Relaxed structures: amorphous Zr56Hf23La13Si8 oxide

A learned potential made each cell by melting and quenching, and DFT then relaxed it at 0 K.

A cell of the glass, with its volume free (Hf8La4O66Si3Zr19), relaxed in r2SCAN+rVV10:
100
Lattice="10.9285 0 0 0 10.9285 0 0 0 10.9285" pbc="T T T"
O 5.293 3.392 0.184
Zr 9.668 2.022 0.75
Hf 9.738 7.656 0.674
O 9.226 10.833 0.788
Si 7.727 10.286 0.935
O 0.552 0.822 0.986
O 0.452 6.616 1.08
O 7.872 8.633 1.11
O 0.245 3.458 1.236
O 6.547 5.66 1.178
O 0.282 9.171 1.244
Hf 5.964 7.603 1.292
O 3.115 2.895 1.407
O 8.535 3.659 1.364
Zr 4.301 4.744 1.399
O 4.176 6.766 1.368
O 4.769 9.489 1.512
La 2.239 7.838 1.973
O 7.154 10.877 2.335
O 8.836 6.387 2.392
O 2.529 5.07 2.632
Zr 10.918 10.686 2.636
Hf 1.498 3.205 2.691
Hf 7.501 4.692 2.675
O 9.579 1.365 2.884
O 5.376 4.511 3.101
O 5.958 7.973 3.349
O 4.436 0.961 3.407
O 1.219 1.349 3.43
Zr 5.562 10.102 3.379
O 7.063 2.745 3.511
O 1.701 9.766 3.478
O 10.176 8.865 3.8
Hf 5.081 2.789 4.065
O 0.461 4.168 4.204
O 1.745 7.242 4.205
Zr 9.13 7.174 4.228
Zr 2.659 0.402 4.439
Zr 8.289 1.368 4.371
O 3.065 3.108 4.494
O 7.54 5.528 4.597
Zr 2.341 5.431 4.676
O 4.035 9.702 4.696
O 6.77 10.884 4.902
O 4.185 5.933 5.11
Hf 5.944 6.83 5.142
O 7.774 8.124 5.285
Zr 0.829 8.671 5.309
O 8.846 3.106 5.524
O 10.453 6.449 5.514
O 9.206 0.129 5.701
O 0.953 10.686 5.742
O 5.58 3.147 5.902
Zr 10.542 4.342 6.064
O 3.385 0.743 6.343
O 1.595 4.722 6.502
O 5.545 8.314 6.463
Zr 7.697 9.777 6.53
Zr 7.323 4.135 6.594
O 2.503 8.549 6.594
Hf 4.271 9.894 6.715
La 3.044 2.945 6.931
O 10.208 8.833 6.883
O 6.347 5.894 6.959
O 0.174 2.388 7.249
O 9.089 5.137 7.418
Zr 10.596 10.846 7.364
O 6.077 10.673 7.455
O 7.736 8.115 8.11
O 8.589 10.893 8.111
O 7.16 2.917 8.165
O 3.706 6.482 8.346
Zr 9.658 7.303 8.358
Zr 5.826 7.474 8.406
Hf 2.258 8.044 8.54
O 1.211 9.849 8.47
O 4.254 3.703 8.649
O 0.731 6.734 8.577
O 4.166 9.112 8.584
Si 0.281 2.379 8.883
Zr 7.027 1.003 8.977
Si 4.214 5.21 9.232
O 10.846 0.861 9.318
O 1.822 2.776 9.282
O 4.946 1.015 9.524
O 5.742 5.681 9.528
O 10.188 3.327 9.699
O 10.134 8.647 9.864
La 7.617 4.272 10.16
O 9.257 6.243 10.181
O 5.666 8.181 10.321
O 8.058 1.924 10.44
Zr 3.661 2.345 10.417
Zr 4.523 10.045 10.444
La 0.728 5.045 10.456
O 3.174 5.031 10.485
O 2.456 8.696 10.515
Zr 0.958 10.268 10.499
O 6.7 10.554 10.625
O 2.859 0.348 10.716

A cell of the glass, with its volume free (Hf8La4O66Si3Zr19), relaxed in r2SCAN+rVV10:
100
Lattice="10.9394 0 0 0 10.9394 0 0 0 10.9394" pbc="T T T"
O 1.171 2.386 0.038
Si 1.495 3.963 0.256
O 9.651 10.699 0.305
Zr 5.862 0.514 0.536
Hf 8.864 1.594 0.536
Zr 6.266 7.906 0.564
O 3.083 4.051 0.703
O 10.208 7.881 0.656
Hf 7.149 4.803 0.935
O 1.688 9.92 0.928
O 5.46 6.042 1.079
O 0.437 4.738 1.153
O 4.232 8.469 1.163
O 6.517 9.763 1.464
Hf 10.692 9.699 1.634
Zr 0.7 6.698 1.657
O 9.955 2.6 1.765
O 4.45 1.014 1.887
La 2.143 1.36 1.932
O 7.135 1.414 1.88
O 5.749 3.751 2.079
Hf 4.156 5.065 2.231
O 2.644 6.448 2.308
O 7.182 7.538 2.475
O 8.326 4.792 2.562
O 0.423 0.296 2.761
O 0.582 8.221 2.99
Zr 3.792 8.05 3.168
O 9.196 9.93 3.166
Zr 5.607 2.099 3.316
Zr 10.052 3.808 3.293
Zr 7.249 9.335 3.336
O 10.833 5.789 3.481
O 1.148 3.22 3.567
O 3.682 3.581 3.61
O 4.785 6.389 3.814
O 5.184 9.309 4.015
O 9.583 1.942 4.287
Zr 10.402 0.041 4.542
O 3.974 1.004 4.51
Si 2.312 3.828 4.53
La 7.267 5.858 4.509
O 6.684 0.563 4.66
O 6.547 3.22 4.692
O 2.597 8.199 4.77
Zr 0.655 7.114 4.871
O 2.134 5.342 5.032
O 7.63 8.328 5.096
O 1.366 0.428 5.212
Si 2.712 1.224 5.543
O 8.918 4.159 5.451
O 10.723 9.04 5.531
Zr 8.045 2.158 5.556
Zr 5.169 10.538 5.733
O 2.483 2.796 5.803
O 9.734 6.673 5.913
O 9.179 0.172 6.164
La 3.856 6.749 6.304
Hf 8.976 8.547 6.543
O 6.021 5.91 6.628
O 3.303 0.304 6.762
O 5.082 8.811 6.815
O 1.319 7.067 6.891
Zr 9.532 5.137 7.317
La 1.382 9.687 7.348
O 7.962 1.912 7.553
O 10.907 3.792 7.566
O 7.764 9.821 7.627
O 5.631 0.248 7.656
O 0.168 0.76 7.871
O 5.082 2.924 7.973
O 8.147 7.161 7.966
Hf 9.131 0.345 8.306
O 7.9 4.416 8.275
O 3.462 5.545 8.301
O 10.064 9.192 8.416
Zr 6.524 5.973 8.542
O 2.637 2.369 8.635
Zr 6.116 9.323 8.57
Zr 4 0.864 8.747
O 2.695 8.211 8.667
Zr 1.597 6.46 8.84
Hf 0.595 2.433 8.851
O 10.45 6.311 8.93
Hf 6.817 2.734 9.056
Zr 3.871 3.886 9.314
O 5.483 7.513 9.45
O 2.438 10.681 9.363
O 9.729 1.936 9.628
O 1.557 4.472 9.657
Zr 9.213 7.781 9.807
O 7.364 0.843 9.938
O 5.781 4.535 9.863
O 4.857 10.166 10.046
O 7.54 8.909 10.131
O 4.936 1.969 10.251
Zr 2.925 9.022 10.551
O 7.766 6.384 10.665
O 7.771 3.264 10.842
O 1.754 7.204 10.783

A cell of the glass, with its volume free (Hf8La6O67Si2Zr19), relaxed in r2SCAN+rVV10:
102
Lattice="11.0577 0 0 0 11.0577 0 0 0 11.0577" pbc="T T T"
O 1.857 6.573 0.008
O 1.137 3.766 0.076
O 8.939 5.79 0.068
O 4.909 7.867 0.142
Zr 6.927 8.392 0.092
O 6.197 10.386 0.125
O 3.972 2.859 0.191
Zr 2.885 8.295 0.297
Hf 10.633 9.268 0.349
O 1.695 1.093 0.402
O 8.575 9.548 0.351
O 6.886 3.582 0.59
Zr 10.854 1.896 0.685
Zr 10.952 5.694 0.721
Zr 2.801 4.558 0.954
O 9.998 3.759 1.236
O 4.73 5.253 1.232
Hf 7.946 0.22 1.401
O 10.615 7.603 1.531
O 1.5 9.439 1.476
O 10.193 10.887 1.649
Zr 5.36 3.073 1.688
O 7.071 7.52 1.852
O 6.365 1.313 2.209
O 1.203 5.333 2.249
O 3.227 7.643 2.234
Zr 2.102 0.161 2.276
Zr 5.086 6.875 2.421
O 0.674 1.689 2.608
O 8.92 1.589 2.709
O 3.333 3.452 2.657
O 3.976 10.962 2.761
O 7.423 10.099 3.01
O 6.138 3.603 3.506
La 1.033 7.921 3.556
Zr 8.216 8.198 3.666
Zr 10.334 0.334 3.784
La 1.026 3.631 3.946
O 5.588 8.39 3.874
O 1.202 10.417 3.881
Zr 5.463 10.434 3.904
Zr 7.446 2.157 4.006
O 4.815 5.956 4.164
O 7.481 6.322 4.23
O 9.84 9.479 4.242
O 9.958 6.96 4.353
O 6.092 1.046 4.932
O 2.175 5.275 5.019
La 4.367 3.748 5.056
O 8.819 0.942 5.23
O 0.182 1.589 5.2
O 10.14 4.113 5.18
O 2.68 2.292 5.502
Zr 8.914 5.687 5.51
Zr 5.877 7.039 5.54
O 7.581 8.53 5.563
O 7.863 3.43 5.693
O 4.608 10.186 5.801
O 2.745 7.67 5.878
Hf 9.698 2.424 6.329
Si 2.623 6.085 6.327
O 6.916 5.651 6.736
La 9.587 9.236 6.726
Hf 1.531 1.451 6.813
O 4.098 5.505 6.772
La 6.262 0.335 7.23
O 9.444 6.769 7.197
O 5.175 7.9 7.185
Zr 3.534 9.113 7.167
O 5.258 2.642 7.277
O 0.445 3.163 7.262
O 0.67 8.65 7.304
O 10.616 0.723 7.518
Zr 6.939 3.817 7.604
O 1.581 5.841 7.577
O 2.385 10.829 7.731
O 8.19 2.105 7.883
O 8.219 10.454 8.286
O 5.059 9.907 8.703
O 2.275 2.064 8.792
O 8.439 4.529 8.843
Zr 0.975 7.474 8.791
O 3.037 7.928 8.904
Zr 1.062 4.008 9.011
La 4.886 6.433 8.998
Hf 9.322 0.847 9.066
Hf 8.957 6.478 9.138
Hf 4.24 2.945 9.243
O 5.752 4.268 9.209
O 3.039 4.584 9.506
O 7.167 7.306 9.503
O 5.27 1.189 9.569
O 10.963 5.643 9.55
Hf 1.813 0.076 9.722
O 10.394 2.723 9.746
O 10.126 8.092 9.692
O 1.302 9.162 10.134
Si 5.021 10.738 10.098
O 10.85 0.067 10.193
O 3.527 10.433 10.721
Zr 8.583 3.771 10.797
O 8.653 1.498 10.987

A cell of the glass, with its volume free (Hf8La4O68Si3Zr20), relaxed in r2SCAN+rVV10:
103
Lattice="10.9451 0 0 0 10.9451 0 0 0 10.9451" pbc="T T T"
O 2.8 0.597 0.215
O 5.834 2.826 0.272
Zr 2.531 7.349 0.363
La 0.033 10.571 0.392
Zr 10.03 3.445 0.513
O 8.517 10.674 0.736
Hf 7.363 1.655 0.856
O 8.951 5.616 0.854
Zr 4.466 4.168 1.028
O 5.531 7.194 1.008
O 0.912 8.3 1.208
O 5.914 9.818 1.281
O 2.643 3.074 1.428
O 3.437 9.053 1.367
Si 2.742 1.468 1.591
O 3.028 5.812 1.551
Zr 7.409 6.542 1.805
O 6.199 4.887 1.859
O 8.674 2.682 2.078
O 0.193 3.782 2.161
O 1.299 0.916 2.288
O 9.507 8.311 2.32
O 4.082 1.176 2.408
Si 0.097 7.774 2.531
Zr 7.938 9.801 2.489
Zr 4.899 8.469 2.647
O 6.989 0.764 2.686
O 0.349 6.193 2.713
Zr 1.957 4.617 2.793
O 6.962 8.196 3.019
O 4.144 4.098 3.218
O 9.364 10.811 3.611
Si 0.885 1.565 3.726
O 7.767 5.681 3.666
Hf 5.905 4.758 3.927
O 0.721 8.473 3.897
Zr 5.227 0.853 4.038
O 1.898 2.761 4.045
O 4.959 6.853 4.003
O 4.643 9.912 4.041
La 9.786 4.684 4.05
Hf 8.257 1.619 4.218
O 10.354 2.155 4.18
O 6.615 2.859 4.263
O 2.165 5.446 4.611
O 1.003 0.399 4.873
Zr 10.464 9.714 5.019
O 7.033 0.137 5.064
O 10.325 6.516 5.359
O 8.739 8.809 5.422
O 4.133 1.402 5.58
Zr 1.391 6.937 5.717
O 5.253 5.07 5.838
O 2.991 8.114 5.845
La 3.067 3.53 5.952
Zr 4.83 7.274 6.022
O 0.254 3.878 6.1
O 8.738 2.069 6.172
Hf 10.871 1.868 6.331
O 6.802 7.447 6.396
O 8.144 5.041 6.5
Zr 8.776 6.989 6.579
O 0.537 8.738 6.632
Zr 7.094 9.666 6.558
La 3.127 10.471 6.609
O 5.138 9.306 6.657
O 10.101 10.901 6.749
O 1.76 1.49 7.219
O 2.002 5.749 7.255
Zr 6.44 4.816 7.556
O 4.588 3.66 7.889
O 7.264 0.133 7.972
Zr 0.163 4.637 8.016
O 4.814 6.364 8.032
O 10.14 6.538 8.085
O 8.481 8.721 8.051
O 10.355 2.586 8.17
Hf 8.528 1.705 8.312
Zr 10.569 9.521 8.292
O 6.93 2.971 8.393
O 1.817 3.638 8.537
O 3.919 0.66 8.861
Hf 3.262 5.068 8.919
O 7.337 6.046 9.029
O 1.135 10.552 9.195
O 9.427 0.056 9.311
Zr 1.959 1.691 9.336
Hf 5.205 2.177 9.305
O 5.907 9.131 9.385
Zr 7.756 9.823 9.842
O 10.215 4.727 9.869
O 1.852 6.109 9.916
Hf 5.737 7.179 9.905
Zr 9.207 6.633 9.983
O 3.781 8.234 9.975
O 3.573 3.109 10.096
O 10.134 8.537 10.07
O 6.297 0.564 10.307
O 8.604 2.337 10.377
O 4.625 5.454 10.375
O 0.452 2.003 10.749
O 7.681 7.843 10.833
Zr 4.515 10.068 10.76

A cell of the glass, with its volume free (Hf8La4O66Si3Zr19), relaxed in r2SCAN+rVV10:
100
Lattice="10.823 0 0 0 10.823 0 0 0 10.823" pbc="T T T"
O 10.441 2.259 0.308
O 5.703 10.234 0.529
O 3.486 0.774 0.656
O 5.602 5.519 0.669
Hf 3.891 9.564 0.934
O 1.811 9.837 0.868
Zr 1.503 1.214 0.961
O 8.213 3.779 0.997
O 4.619 3.071 1.359
O 0.896 6.95 1.398
La 9.605 5.774 1.604
O 3.648 7.529 1.564
O 8.026 1.164 1.742
Zr 6.591 2.839 1.798
O 6.394 7.753 1.76
Zr 0.138 9.111 1.864
O 10.686 0.256 2.116
Zr 9.756 2.086 2.467
Hf 5.172 6.253 2.474
O 1.895 2.052 2.636
O 3.271 5.264 2.636
O 10.537 3.948 2.696
O 9.361 8.313 2.731
La 6.983 9.896 2.696
O 4.384 9.891 2.907
O 6.002 4.419 3.142
Zr 1.964 6.769 3.075
O 1.593 8.834 3.396
O 5.986 1.509 3.478
O 8.104 2.982 3.593
La 3.716 2.972 3.657
O 8.463 5.937 3.651
O 0.264 6.14 3.994
Si 7.195 1.951 4.497
O 10.448 2.081 4.512
O 5.653 6.501 4.55
Zr 3.328 9.51 4.49
Zr 9.331 7.497 4.635
O 3.329 7.386 4.676
Zr 10.711 4.161 4.768
O 7.746 8.844 4.761
Zr 7.151 4.968 4.863
O 8.017 0.743 5.147
O 1.852 3.165 5.155
O 2.8 0.423 5.429
O 4.042 4.781 5.484
O 6.624 3.007 5.559
O 5.083 9.796 5.581
Si 4.265 6.405 5.66
O 0.083 10.364 5.797
Hf 0.977 1.417 5.877
O 9.045 4.431 5.983
O 8.113 6.771 6.102
O 0.196 7.73 6.075
O 4.292 2.373 6.44
O 0.898 4.895 6.425
Zr 6.805 8.388 6.531
O 5.082 7.343 6.746
Si 0.659 9.161 6.679
Zr 4.498 0.433 6.931
O 6.483 5.026 6.865
Hf 2.793 3.998 6.971
O 2.287 9.168 7.023
Hf 8.635 0.602 7.105
O 3.039 6.332 7.056
O 10.303 1.679 7.333
O 6.594 1.156 7.429
Hf 5.889 3.235 7.513
O 8.303 9.495 7.5
O 1.933 2.231 7.555
Zr 0.982 6.372 7.738
Zr 8.375 5.294 7.816
O 5.492 9.485 8.082
Hf 3.838 8.035 8.243
O 10.809 9.193 8.173
O 9.93 6.555 8.373
O 7.342 7.131 8.431
O 4.269 3.795 8.681
O 7.374 3.727 8.801
O 1.668 4.67 8.775
O 4.555 0.919 8.907
Zr 0.696 2.718 9.122
O 9.804 3.825 9.052
O 8.398 0.796 9.196
O 1.981 7.395 9.247
Zr 9.063 8.285 9.193
Zr 6.463 10.789 9.546
O 1.123 0.644 9.617
O 4.704 6.945 9.594
O 3.399 9.404 9.734
Hf 1.36 9.515 9.695
Zr 8.518 2.634 10.163
O 7.48 9.069 10.162
Zr 4.194 2.299 10.37
O 6.389 2.009 10.549
O 2.22 2.946 10.601
O 8.484 6.613 10.592
Zr 6.554 7.111 10.557
La 3.09 5.607 10.68
O 10.426 8.885 10.68

A cell of the glass, with its volume free (Hf8La4O66Si3Zr19), relaxed in r2SCAN+rVV10:
100
Lattice="10.986 0 0 0 10.986 0 0 0 10.986" pbc="T T T"
O 1.205 8.202 0.105
O 3.832 10.373 0.204
Zr 8.022 1.117 0.423
O 5.929 1.326 0.426
Hf 5.703 6.852 0.361
O 6.179 8.789 0.416
O 3.999 2.922 0.651
Zr 5.915 3.478 0.666
O 8.294 10.073 0.73
O 9.064 7.671 0.876
O 9.926 1.395 0.998
Zr 2.041 3.218 1.236
O 6.949 5.306 1.4
La 9.405 5.363 1.838
Si 8.849 8.984 1.824
O 0.427 4.195 2.08
La 5.747 10.177 2.217
O 5.368 7.124 2.429
O 10.243 9.55 2.439
O 7.581 0.999 2.51
O 2.924 4.651 2.515
O 5.654 3.481 2.813
O 10.782 6.927 2.87
O 2.583 2.057 2.962
O 7.772 8.894 3.023
O 3.654 9.592 3.116
La 9.982 0.817 3.342
Zr 6.256 5.461 3.37
Zr 1.274 5.526 3.514
O 2.172 7.418 3.546
O 8.353 3.403 3.565
O 5.024 0.927 3.72
Zr 4.091 7.728 3.996
Zr 0.371 8.55 3.974
Zr 3.012 0.268 4.071
Hf 6.674 2.002 4.108
Hf 3.752 3.495 4.074
O 1.059 10.569 4.052
O 7.708 6.391 4.293
O 10.322 4.958 4.409
O 4.565 5.57 4.366
O 5.716 9.048 4.712
Si 9.418 3.631 4.786
O 10.597 2.501 5.009
O 2.111 4.337 4.974
Zr 7.601 8.263 5.111
O 9.668 8.853 5.081
O 8.122 1.223 5.263
O 5.432 3.058 5.418
O 3.065 1.962 5.514
O 0.666 6.786 5.539
O 3.628 7.689 5.949
O 3.425 10.402 5.933
O 8.689 4.251 6.081
Zr 1.371 2.935 6.354
Zr 10.031 5.755 6.408
O 0.879 9.123 6.644
O 6.201 7.603 6.687
O 8.671 7.159 6.845
O 7.82 9.647 6.769
O 5.879 0.556 6.866
Zr 5.054 9.34 6.856
Zr 2.024 7.365 7.043
Hf 7.924 0.705 7.237
Zr 4.591 2.112 7.168
Zr 9.828 9.085 7.226
O 0.297 4.415 7.287
O 1.047 1.346 7.51
Hf 2.063 10.614 7.48
O 9.841 0.03 7.567
O 2.932 3.425 7.637
O 5.343 5.15 7.814
Hf 6.978 6.205 7.892
O 8.164 2.496 8.089
O 3.169 8.825 8.145
O 3.583 0.666 8.402
O 2.381 5.944 8.405
O 0.033 6.962 8.364
O 8.552 5.061 8.643
O 5.692 9.573 8.724
Zr 3.869 4.656 9.046
O 4.938 2.723 9.118
Si 8.687 3.54 9.187
O 9.271 8.85 9.233
Hf 0.614 4.968 9.25
O 1.285 10.127 9.289
O 7.924 0.292 9.509
O 10.296 3.306 9.517
O 6.895 7.128 9.618
La 10.936 0.938 9.731
Zr 7.282 9.282 9.805
Hf 10.506 7.68 10.328
Zr 2.879 8.903 10.25
Zr 3.934 1.236 10.38
O 2.078 4.312 10.388
O 7.885 3.199 10.64
O 5.227 4.985 10.575
O 3.93 7.258 10.617
O 10.519 5.753 10.735
O 1.946 1.591 10.877
